Relaxed surfaces of Sc6AsS3 (C2/m)

Miller indices refer to the conventional cell with roughly a = 6.4 Å, b = 11.1 Å, c = 6.4 Å, beta = 109.5°. A slab's termination, or an adsorbate's site, needn't be the most stable one. Unless it was free, the lattice is the bulk crystal's, which may come from another functional.

A (021) slab (3 As, 9 S and 18 Sc atoms), relaxed in r2SCAN with the first 10 atoms held:
30
Lattice="6.279 0 0 1.0207 8.0998 0 0 0 26.3559" pbc="T T F"
Sc 5.233 0.086 11.479
S 5.22 5.868 11.852
Sc 4.186 3.551 12.225
Sc 3.152 6.98 12.855
S 2.08 4.675 13.174
Sc 1.046 2.366 13.537
As 0 0 13.866
Sc 6.253 5.733 14.195
S 5.22 3.425 14.558
Sc 4.148 1.12 14.877
S 0.959 1.57 7.689
Sc 1.514 4.015 7.825
Sc 1.095 7.401 8.33
S 4.165 0.215 9.035
Sc 5.421 2.423 9.264
Sc 4.195 6.059 9.554
As 3.207 3.675 9.73
Sc 2.109 1.343 10.115
S 2.126 7.143 10.572
Sc 1.056 4.817 10.823
Sc 3.13 4.555 15.62
S 2.062 2.211 15.821
Sc 2.083 7.973 16.259
Sc 6.251 3.285 16.846
Sc 4.944 6.78 17.244
S 5.214 0.943 17.263
Sc 3.127 2.049 18.04
As 4.364 4.41 18.311
Sc 2.061 5.623 18.357
S 3.094 7.907 18.667

A (221) slab (10 As, 30 S and 60 Sc atoms), relaxed in r2SCAN:
100
Lattice="6.2698 0 0 2.0078 30.1646 0 0 0 25.7337" pbc="T T F"
S 7.408 28.866 7.445
S 0.974 5.628 8.097
As 2.422 9.042 8.089
Sc 1.144 11.268 8.121
S 1.97 20.827 8.076
As 3.338 24.286 8.132
Sc 6.262 7.991 8.166
Sc 7.249 23.144 8.208
Sc 2.063 26.641 8.212
Sc 3.048 30.05 8.499
S 3.199 12.737 8.622
Sc 2.654 15.293 8.595
Sc 1.939 3.466 8.948
Sc 2.968 18.677 8.871
S 4.151 27.797 8.93
Sc 2.854 6.803 9.422
Sc 4.26 10.454 9.395
Sc 3.841 22.016 9.425
S 5.102 19.749 9.541
S 4.093 4.563 9.568
Sc 5.205 25.519 9.56
Sc 6.238 28.936 9.723
Sc 5.011 13.811 10.101
Sc 6.106 17.469 10.168
Sc 5.124 2.359 10.298
S 6.336 11.619 10.3
Sc 6.215 5.773 10.462
As 7.197 15.117 10.491
Sc 7.223 20.915 10.461
S 7.294 26.737 10.47
Sc 1.142 9.295 10.737
As 6.213 0.019 10.792
Sc 2.098 24.404 10.813
Sc 2.144 12.84 11.113
S 1.935 18.62 11.112
S 0.933 3.505 11.199
Sc 3.13 27.9 11.352
Sc 3.039 16.333 11.556
Sc 2.056 1.265 11.692
S 3.169 10.524 11.692
S 4.146 25.611 11.839
Sc 3.038 4.67 12.03
Sc 4.044 19.765 11.995
Sc 4.218 8.234 12.207
Sc 5.215 23.333 12.305
S 5.121 17.5 12.526
S 4.116 2.428 12.64
Sc 5.276 11.668 12.569
Sc 6.223 26.771 12.765
As 5.209 5.901 12.867
As 6.213 20.983 12.867
Sc 6.203 15.195 12.969
S 6.301 9.374 13.094
Sc 5.142 0.134 13.165
S 7.304 24.466 13.208
Sc 7.211 18.634 13.429
Sc 6.2 3.568 13.526
Sc 1.11 7.132 13.703
Sc 2.112 22.202 13.739
S 2.01 16.355 13.895
S 0.979 1.278 14.042
Sc 2.092 10.537 14.042
Sc 3.116 25.634 14.178
Sc 3.026 14.067 14.381
S 3.215 8.297 14.535
S 4.221 23.347 14.621
Sc 4.012 29.127 14.621
As 4.205 11.783 14.942
Sc 4.058 17.563 14.92
Sc 3.006 2.507 14.996
As 5.228 26.849 15.242
Sc 4.203 6.029 15.272
S 5.132 15.23 15.264
Sc 5.203 21.051 15.273
S 4.082 0.183 15.434
Sc 5.294 9.443 15.436
Sc 6.319 24.498 15.566
Sc 7.415 28.155 15.633
Sc 6.187 13.031 16.011
S 6.325 7.239 16.165
Sc 7.22 16.447 16.173
S 7.323 22.218 16.193
Sc 6.158 1.347 16.339
Sc 1.294 4.998 16.312
Sc 2.315 19.951 16.308
Sc 2.209 8.335 16.786
S 2.005 14.169 16.803
Sc 3.188 23.29 16.863
Sc 3.502 26.674 17.138
S 2.957 29.229 17.111
Sc 3.108 11.916 17.235
Sc 4.093 15.326 17.522
Sc 5.177 18.823 17.526
Sc 3.004 0.534 17.613
As 1.726 2.76 17.644
Sc 4.156 3.811 17.568
S 3.174 6.174 17.637
As 2.817 17.68 17.601
S 4.186 21.139 17.658
S 5.018 13.1 18.288

A (111) slab (3 As, 9 S and 18 Sc atoms), relaxed in r2SCAN:
30
Lattice="6.2698 0 0 2.0648 9.4336 0 0 0 24.1826" pbc="T T F"
S 6.258 8.567 7.369
Sc 3.139 1.391 7.771
Sc 7.325 6.28 7.971
As 5.009 5.133 8.21
S 1.048 0.479 8.576
Sc 6.393 2.899 8.817
Sc 4.407 7.662 8.909
Sc 7.286 8.973 9.722
Sc 3.094 4.22 9.812
S 4.27 1.935 9.865
Sc 6.206 5.644 10.818
Sc 2.156 0.977 10.953
S 1.068 3.302 11.087
Sc 3.106 7.04 12.037
As 0 0 12.091
Sc 5.228 2.393 12.145
S 4.167 4.717 12.091
S 7.267 6.132 13.096
Sc 6.178 8.457 13.229
Sc 2.129 3.79 13.365
S 4.065 7.498 14.318
Sc 5.24 5.213 14.371
Sc 1.048 0.461 14.46
Sc 3.928 1.771 15.273
Sc 1.942 6.535 15.365
S 7.286 8.955 15.606
As 3.326 4.301 15.972
Sc 1.01 3.154 16.212
Sc 5.196 8.043 16.411
S 2.077 0.867 16.813

A (133) slab (7 As, 21 S and 42 Sc atoms), relaxed in r2SCAN:
70
Lattice="10.8702 0 0 3.5835 12.0672 0 0 0 25.8768" pbc="T T F"
S 12.599 10.705 7.536
Sc 3.668 2.055 7.802
As 3.645 6.44 7.825
S 1.88 0.494 8.102
S 5.516 0.555 8.158
Sc 5.592 8.207 8.224
Sc 12.666 8.309 8.157
Sc 3.817 10.8 8.941
Sc 10.764 11.044 9.212
Sc 7.286 11.112 9.237
Sc 1.816 5.081 9.291
Sc 5.438 5.103 9.332
Sc 9.047 5.184 9.3
As 9.003 9.037 9.347
S 7.282 3.414 9.706
S 10.821 3.409 9.678
S 3.627 3.367 9.869
Sc 1.768 1.704 10.447
Sc 5.497 1.683 10.5
Sc 3.63 7.615 10.595
Sc 9.04 1.926 10.722
Sc 7.221 7.56 10.743
Sc 10.858 7.616 10.72
As 10.771 0.01 11.188
S 1.81 6.03 11.576
S 9.075 6.035 11.601
S 5.396 6.008 11.657
Sc 9.031 10.301 11.982
Sc 5.407 10.371 12.022
Sc 12.627 10.305 12.059
Sc 3.579 4.342 12.209
Sc 10.851 4.338 12.217
Sc 7.287 4.381 12.221
As 5.43 2.718 12.938
S 3.625 8.759 12.895
S 7.222 8.752 12.938
S 10.818 8.744 12.982
Sc 3.573 1.055 13.655
Sc 7.281 1.094 13.668
Sc 10.879 1.098 13.66
Sc 12.687 7.198 13.818
Sc 9.036 7.133 13.855
Sc 5.412 7.202 13.895
S 9.047 11.495 14.22
S 5.368 11.468 14.276
S 12.633 11.473 14.3
As 10.959 5.426 14.688
Sc 7.223 9.943 15.133
Sc 1.82 3.51 15.155
Sc 3.586 9.887 15.157
Sc 10.813 9.888 15.282
Sc 9.091 3.732 15.43
Sc 5.363 3.753 15.377
S 7.233 2.069 16.007
S 3.578 2.022 16.171
S 10.909 2.027 16.199
Sc 5.422 0.333 16.545
As 5.44 8.466 16.53
Sc 1.813 0.252 16.577
Sc 9.043 0.355 16.586
Sc 7.157 6.391 16.64
Sc 3.679 6.459 16.665
Sc 10.626 6.703 16.936
S 5.344 4.881 17.719
Sc 12.647 9.194 17.72
Sc 8.851 9.297 17.652
S 8.98 4.942 17.775
Sc 7.191 3.381 18.074
As 10.798 11.063 18.052
S 12.714 6.799 18.341
